Relaxed surfaces of CaSnGeO5 (C2/c)

Miller indices refer to the conventional cell with roughly a = 6.8 Å, b = 9.1 Å, c = 7.3 Å, beta = 113.8°. A slab's termination, or an adsorbate's site, needn't be the most stable one. Unless it was free, the lattice is the bulk crystal's, which may come from another functional.

A (100) slab (8 Ca, 8 Ge, 40 O and 8 Sn atoms), relaxed in r2SCAN:
64
Lattice="7.2643 0 0 0 9.097 0 0 0 26.5948" pbc="T T F"
O 4.432 3.907 7.655
O 0.8 5.19 7.655
O 6.871 2.026 8.051
O 3.239 7.071 8.051
O 1.942 0.717 8.221
O 5.574 8.38 8.221
Ca 1.906 3.191 8.419
Ca 5.538 5.906 8.419
Ge 5.411 2.883 8.621
Ge 1.779 6.214 8.621
Sn 0.046 0.175 8.738
Sn 3.678 8.922 8.738
O 4.332 1.67 9.37
O 0.7 7.427 9.37
O 6.157 4.01 9.77
O 2.525 5.087 9.77
O 6.975 0.528 10.696
O 3.343 8.569 10.696
O 1.708 2.627 10.942
O 5.341 6.47 10.942
Sn 2.247 4.52 11.7
Sn 5.879 4.577 11.7
Ca 4.185 1.513 11.773
Ge 0.487 1.694 11.781
O 4.072 3.759 11.769
O 0.44 5.338 11.769
Ge 4.119 7.403 11.781
Ca 0.553 7.584 11.773
O 6.452 2.666 12.447
O 2.82 6.431 12.447
O 1.288 0.603 12.897
O 4.92 8.494 12.897
O 1.919 3.945 13.698
O 5.551 5.152 13.698
O 4.018 1.883 14.148
O 0.386 7.214 14.148
O 6.398 0.79 14.825
Ge 2.719 2.854 14.814
Ca 6.285 3.035 14.822
Ca 2.653 6.062 14.822
Ge 6.351 6.243 14.814
O 2.766 8.307 14.825
Sn 0.96 0.028 14.895
Sn 4.592 9.069 14.895
O 1.498 1.921 15.653
O 5.13 7.176 15.653
O 3.496 4.021 15.899
O 7.128 5.076 15.899
O 4.314 0.539 16.825
O 0.682 8.558 16.825
O 6.138 2.879 17.225
O 2.506 6.218 17.225
Sn 3.16 4.374 17.857
Sn 6.792 4.723 17.857
Ge 5.059 1.665 17.974
Ge 1.427 7.432 17.974
Ca 1.3 1.358 18.176
Ca 4.932 7.739 18.176
O 1.264 3.832 18.374
O 4.897 5.265 18.374
O 3.6 2.523 18.543
O 7.232 6.574 18.543
O 6.038 0.642 18.94
O 2.406 8.455 18.94

A (11-1) slab (6 Ca, 6 Ge, 30 O and 6 Sn atoms), relaxed in r2SCAN with the first 22 atoms held:
48
Lattice="5.6753 0 0 2.3283 7.3569 0 0 0 30.2078" pbc="T T F"
Sn 4.06 2.307 12.031
Ca 6.879 4.337 12.437
O 5.112 0.849 12.844
O 2.275 1.935 13.088
O 4.803 3.569 13.518
O 2.853 5.799 13.484
O 5.661 6.147 13.581
Ge 4.339 5.14 14.153
Sn 7.254 7.14 14.494
Ge 2.165 1.782 14.836
O 0.843 0.775 15.408
O 3.651 1.124 15.505
O 1.701 3.353 15.47
O 4.229 4.988 15.901
O 7.067 6.073 16.145
Ca 5.301 2.585 16.552
Sn 2.444 4.615 16.958
Ca 5.263 6.644 17.364
O 3.497 3.156 17.771
O 6.335 4.242 18.015
O 4.584 0.749 18.411
O 3.187 5.876 18.445
O 5.978 7.103 8.004
Ca 2.859 1.774 8.09
O 4.428 3.516 8.548
O 1.678 3.896 8.599
O 0.777 1.331 8.851
Ge 5.972 2.937 9.231
Sn 3.201 4.784 9.613
Ge 6.097 6.837 9.672
O 4.678 5.941 10.318
O 7.56 6.155 10.405
O 3.4 1.063 10.458
O 5.782 2.905 10.99
O 2.963 3.731 11.222
Ca 1.16 0.461 11.378
O 1.763 1.123 18.48
Ge 0.432 0.121 19.009
Sn 3.281 2.125 19.476
Ge 6.175 4.101 19.759
O 4.812 3.194 20.35
O 2.047 3.56 20.364
O 5.68 5.703 20.358
O 2.747 7.238 20.731
O 3.212 1.109 21.23
Ca 3.487 5.03 21.334
Sn 6.656 6.965 21.647
O 7.479 5.716 22.799

A (130) slab (8 Ca, 8 Ge, 40 O and 8 Sn atoms), relaxed in r2SCAN with the first 24 atoms held:
64
Lattice="7.2643 0 0 -3.2062 10.3876 0 0 0 25.9508" pbc="T T F"
O 3.941 2.026 11.215
Ge 0.889 6.869 11.498
Sn 0 0 11.612
Sn 3.632 0 11.612
Ca -0.463 3.466 11.62
Ca 4.521 6.921 11.605
Ge 3.169 3.518 11.727
O 0.117 8.362 12.009
O 1.816 0.339 12.307
O 4.434 4.588 12.314
O 1.903 3.321 12.932
O 6.714 1.469 13.019
O 1.662 6.352 12.988
O 3.749 8.826 12.962
O 4.183 0.202 13.637
O -0.463 4.452 13.643
O -1.97 6.816 13.941
Ge 5.448 1.272 14.224
Ca 1.816 1.324 14.331
Sn 1.353 4.79 14.338
Sn 4.985 4.79 14.338
Ca 0.889 8.257 14.346
Ge 4.521 8.309 14.453
O 4.676 2.765 14.736
O 1.25 2.328 7.894
O 1.069 5.587 7.876
O -2.736 9.56 7.895
O 5.513 1.358 8.201
O -0.525 7.678 8.608
Ge -0.259 2.154 8.676
Ca 2.442 9.575 8.698
Ca 3.245 1.945 8.799
Sn -0.741 5.72 8.825
O 4.49 6.005 8.929
Sn 2.609 5.58 9.012
Ge -1.53 9.093 8.999
O -0.969 3.786 9.179
O -0.192 10.194 9.525
O 2.466 3.986 10.171
O 0.15 1.616 10.358
O 2.252 7.014 10.361
O -2.496 8.819 10.468
O -0.376 5.825 10.862
O 2.229 9.99 10.91
O 3.182 5.188 15.041
O -1.478 9.353 15.089
O 0.643 6.359 15.483
O 1.203 3.174 15.592
O 3.159 8.164 15.59
O 6.151 0.804 15.779
O 5.603 4.984 16.426
O 2.321 1.005 16.772
Sn 2.802 9.598 16.938
Ge -0.324 6.085 16.952
O 0.921 9.173 17.021
Sn -1.113 9.457 17.126
Ca 5.372 2.845 17.152
Ge 1.611 2.636 17.275
Ca 2.968 5.603 17.253
O -1.328 7.5 17.343
O 3.104 3.432 17.75
O 0.103 2.463 18.056
O 0.883 5.618 18.056
O -2.922 9.591 18.074

A (012) slab (14 Ca, 14 Ge, 70 O and 14 Sn atoms), relaxed in r2SCAN with the first 48 atoms held:
112
Lattice="6.7883 0 0 -2.8951 19.3754 0 0 0 27.8723" pbc="T T F"
O 4.835 0.322 11.71
Ca -0.724 6.275 11.848
Ge -2.171 16.075 11.807
O 3.388 9.014 12.074
O 1.223 15.258 12.106
O 2.374 12.437 12.202
O 3.466 17.313 12.29
Sn 0 0 12.372
Sn -1.448 9.688 12.372
O 0.427 2.062 12.454
O 1.52 6.938 12.542
O 2.67 4.118 12.638
O 0.505 10.361 12.67
Ge 6.064 3.3 12.937
Ca 4.617 13.1 12.896
O -0.942 19.054 13.035
O -1.454 15.426 13.274
Ca 2.67 2.004 13.412
Ge 1.223 11.804 13.371
O -0.006 4.743 13.638
O 4.617 10.986 13.67
O -1.021 8.166 13.766
Sn 1.947 5.417 13.936
O 0.072 13.042 13.854
Sn 0.499 15.104 13.936
O 0.926 17.166 14.018
O 4.914 2.667 14.106
O 3.9 6.09 14.234
O 3.169 19.222 14.202
Ca 1.223 8.829 14.46
Ge -0.225 18.405 14.501
O 2.452 14.783 14.599
O 1.94 11.155 14.838
Ge 4.617 7.533 14.935
Ca 3.169 17.109 14.976
O 3.388 0.472 15.202
O 1.223 6.715 15.234
O 2.374 3.895 15.33
O 3.466 8.771 15.418
Sn 5.341 1.145 15.5
Sn 3.893 10.833 15.5
O 4.32 12.895 15.582
O -1.376 17.771 15.67
O 0.505 1.819 15.798
O -0.225 14.951 15.766
Ca 4.617 4.558 16.024
Ge 3.169 14.134 16.065
O -0.942 10.511 16.163
O 0.641 7.095 7.79
O -0.21 4.223 8.273
O -1.392 12.538 8.437
O -2.137 16.694 8.351
Ge 0.842 5.484 8.655
Ca 4.283 14.378 8.665
O 5.219 1.66 9.086
O 2.273 4.422 9.191
O 0.448 10.385 9.347
O 2.487 13.091 9.279
Sn 0.374 8.281 9.397
Sn -1.38 18.063 9.42
Ca 0.329 2.552 9.648
O 0.463 18.815 9.629
Ge -0.695 11.716 9.743
O 2.278 8.453 9.92
Ge 4.142 0.987 10.178
O 0.619 6.318 10.191
Ca 2.661 10.726 10.296
O 0.585 0.096 10.415
O 2.966 2.182 10.796
Sn 3.415 4.223 10.797
O -0.873 8.397 10.933
O 4.864 11.101 10.901
O -0.039 12.936 10.89
Sn 1.756 13.845 10.873
O -0.869 16.777 10.901
O 3.86 6.229 11.014
O 3.835 14.71 11.034
O 5.388 3.898 11.392
Ge 2.735 7.532 11.372
Ca 1.147 17.556 11.653
Ca -0.149 12.652 16.219
Ge 1.158 3.302 16.501
O 5.293 6.935 16.481
O 3.951 15.499 16.838
O 4.766 2.437 16.94
O 0.033 4.604 16.858
O 1.868 13.431 16.971
Sn -0.758 16.364 17
O 1.037 17.273 16.982
O 2.923 19.107 16.971
Sn 0.478 6.61 17.076
O 0.927 8.651 17.077
O 3.309 10.738 17.457
Ca 1.232 0.107 17.576
O 3.275 4.516 17.681
Ge -0.249 9.846 17.694
O 1.615 2.38 17.952
Ge 1.693 18.492 18.129
Ca 3.564 8.281 18.224
O 0.535 11.394 18.243
O 3.445 0.448 18.525
Sn 3.519 2.552 18.475
Sn 2.379 12.146 18.452
O -1.489 17.117 18.593
O 1.62 6.411 18.681
O -1.325 9.173 18.786
Ge 3.051 5.35 19.217
Ca 3.504 15.83 19.207
O 2.391 17.671 19.435
O 3.135 13.514 19.522
O 4.103 6.61 19.599
O 3.252 3.738 20.082

A (011) slab (8 Ca, 8 Ge, 40 O and 8 Sn atoms), relaxed in r2SCAN with the first 28 atoms held:
64
Lattice="6.7883 0 0 -2.8951 11.2758 0 0 0 24.9347" pbc="T T F"
O 1.441 3.795 10.398
O 3.821 5.673 10.63
Ca 0.724 1.455 10.681
Ge 2.67 6.997 10.751
O 3.388 8.578 11.024
Sn 3.394 3.67 11.124
Sn -1.448 9.307 11.124
O 0.505 10.037 11.223
Ge 4.118 0.342 11.496
O 2.967 1.666 11.617
Ca -0.724 5.884 11.567
O 5.347 3.544 11.849
O 1.52 6.713 12.05
O -2.171 10.915 12.011
O 2.67 4.03 12.924
O -1.021 8.232 12.885
O 4.835 0.125 13.085
O 0.427 2.004 13.318
Ge -0.724 3.328 13.439
Ca 1.223 9.062 13.368
O -0.006 4.908 13.712
Sn 0 0 13.811
Sn 1.947 5.638 13.811
O 3.9 6.368 13.911
Ge 4.617 7.948 14.184
Ca 2.67 2.214 14.254
O 3.466 9.272 14.305
O -0.942 11.15 14.537
O 1.879 4.432 7.515
O 4.768 7.402 7.74
O 0.599 8.977 7.76
O 1.927 11.044 7.902
Ca 3.77 5.389 8.191
Ca 3.25 9.042 8.362
O -0.098 2.4 8.523
Sn -0.193 7.269 8.505
Ge 0.138 10.542 8.454
Sn 4.804 1.641 8.677
Ge 0.773 3.977 8.718
O 2.802 0.974 8.789
O -0.456 5.288 8.878
O 1.971 7.088 9.111
O -1.503 10.102 9.176
O 4.109 3.379 9.252
O 5.377 0.77 10.388
O -0.635 7.683 10.354
O 4.806 2.9 14.547
O 1.134 7.262 14.581
O 6.074 0.29 15.683
O 2.002 4.843 15.759
O -1.472 7.857 15.824
O 0.592 2.696 16.145
O 0.955 9.657 16.057
Ge -0.274 10.968 16.217
Sn 5.378 2.029 16.258
O 3.492 1.269 16.412
Sn 0.692 7.676 16.43
Ge 0.361 4.404 16.48
Ca 4.037 5.903 16.573
Ca 3.518 9.556 16.744
O 5.36 3.902 17.033
O -0.1 5.968 17.175
O 2.519 7.544 17.195
O -1.38 10.513 17.42

A (111) slab (6 Ca, 6 Ge, 30 O and 6 Sn atoms), relaxed in r2SCAN with the first 19 atoms held:
48
Lattice="5.6753 0 0 -0.1159 10.2283 0 0 0 26.3941" pbc="T T F"
Sn 0.75 7.178 11.212
O 4.932 1.095 11.37
Ca 4.434 4.281 11.504
O 0.937 9.054 11.796
O 2.343 6.564 12.413
Ge 1.895 2.843 12.738
O 5.151 6.564 12.774
O 3.775 9.11 12.908
Sn 0 0 12.984
O 1.785 1.118 13.059
O 0.408 3.664 13.193
Ge 3.664 7.385 13.229
O 3.217 3.664 13.554
O 4.623 1.174 14.171
Ca 1.125 5.947 14.463
O 0.627 9.133 14.598
Sn 4.81 3.05 14.755
O 3.201 7.195 14.913
Ca 2.819 0.153 15.048
O 4.121 7.34 7.566
Ca 0.045 8.808 8.299
O 4.372 0.233 8.843
Ge 3.462 6.926 9.068
O 1.39 0.421 9.288
O -0.002 2.936 9.321
O 3.218 5.118 9.353
O 1.893 7.66 9.526
Sn 1.575 4.057 9.624
Ge 5.565 1.148 9.697
O 4.617 7.668 10.223
O 0.45 5.334 10.526
Ca 2.86 9.958 10.699
O 2.454 3.036 11.066
O 5.078 4.855 15.511
O 0.863 2.377 15.718
Ge 0.187 8.833 16.244
O 2.311 4.901 16.327
O 3.602 2.399 16.393
O 0.065 7.122 16.44
Sn 3.916 6.123 16.468
O 4.357 9.66 16.62
Ge 2.027 3.195 16.801
O 1.48 9.622 17.183
Ca 5.277 1.554 17.94
O 3.259 7.124 18.049
Sn 3.163 9.058 18.195
O 1.386 2.834 18.335
O 4.012 0.155 19.299

A (012) slab (14 Ca, 14 Ge, 70 O and 14 Sn atoms), relaxed in r2SCAN with the first 42 atoms held:
112
Lattice="6.7883 0 0 -2.8951 19.3754 0 0 0 25.7292" pbc="T T F"
O -0.006 4.743 11.003
O 4.617 10.986 11.035
O -1.021 8.166 11.131
O 0.072 13.042 11.219
Sn 1.947 5.417 11.301
Sn 0.499 15.104 11.301
O 0.926 17.166 11.382
O 4.914 2.667 11.471
O 3.9 6.09 11.599
O 3.169 19.222 11.566
Ca 1.223 8.829 11.825
Ge -0.225 18.405 11.866
O 2.452 14.783 11.963
O 1.94 11.155 12.202
Ge 4.617 7.533 12.299
Ca 3.169 17.109 12.34
O 3.388 0.472 12.567
O 1.223 6.715 12.599
O 2.374 3.895 12.695
O 3.466 8.771 12.783
Sn 5.341 1.145 12.865
Sn 3.893 10.833 12.865
O 4.32 12.895 12.946
O -1.376 17.771 13.035
O -0.225 14.951 13.13
O 0.505 1.819 13.163
Ca 4.617 4.558 13.389
Ge 3.169 14.134 13.43
O -0.942 10.511 13.527
O 5.334 6.884 13.766
Ge 1.223 3.262 13.863
Ca -0.225 12.838 13.904
O 3.887 15.576 14.131
O 4.617 2.444 14.163
O 0.072 4.5 14.347
O 2.873 18.999 14.259
Sn 0.499 6.562 14.429
Sn -0.948 16.25 14.429
O 0.926 8.624 14.51
O 2.019 13.5 14.599
O 3.169 10.68 14.694
O 1.004 16.923 14.727
O 1.884 12.841 6.869
O 3.668 2.671 7.146
O 1.851 5.674 7.512
Ca 2.803 10.898 7.648
O 6.291 0.78 7.846
O 2.708 8.701 7.881
Ge 4.872 1.794 8.134
Sn 3.279 4.379 8.133
O -0.985 17.103 8.113
O -0.918 8.533 8.337
Sn 2.096 14.056 8.278
Ge 2.615 7.099 8.365
O 4.167 6.13 8.485
O 4.778 11.504 8.469
O 3.932 14.791 8.474
O 5.367 3.429 8.844
Ca 0.885 17.745 9.003
Ge -2.081 16.26 9.092
O 4.136 0.771 9.329
Ca -0.598 6.691 9.324
O 1.074 15.335 9.342
Sn -1.291 9.985 9.494
O 3.376 17.445 9.509
Sn 0.003 0.03 9.719
O 2.421 12.614 9.693
O 2.574 4.017 9.932
O 1.724 6.987 9.946
O 0.658 10.422 9.974
O 0.562 1.961 10.148
Ca 4.66 13.094 10.198
Ge 6.191 3.234 10.412
O -0.976 18.959 10.367
O -1.452 15.56 10.624
Ge 1.272 11.847 10.764
Ca 2.744 1.963 10.855
Ca 1.149 0.328 14.874
Ge -0.274 9.819 14.965
O 2.45 6.107 15.105
Ge 1.595 18.432 15.318
O 1.974 2.708 15.362
Ca 3.126 8.572 15.531
O 3.331 0.33 15.581
O 0.34 11.244 15.755
O -0.726 14.679 15.783
O -1.576 17.65 15.797
Sn 3.89 2.261 16.011
O 5.365 9.053 16.036
O 4.411 4.222 16.22
Sn 2.289 11.682 16.236
O 6.545 1.52 16.401
O -0.075 6.332 16.387
Ca 1.596 14.975 16.405
Ge 3.079 5.407 16.637
Ca 0.113 3.921 16.727
O 2.419 18.237 16.885
O 3.619 15.537 17.245
O 3.854 6.875 17.256
O 3.009 10.162 17.26
O 1.916 13.133 17.393
Ge -1.617 14.568 17.364
Sn -1.098 7.61 17.451
Ge 5.81 0.497 17.596
O 1.983 4.563 17.616
Sn -2.281 17.287 17.596
O -1.71 12.965 17.848
O 4.39 1.511 17.883
Ca 4.984 10.769 18.081
O -0.853 15.993 18.217
O -2.67 18.995 18.583
O -0.886 8.825 18.86
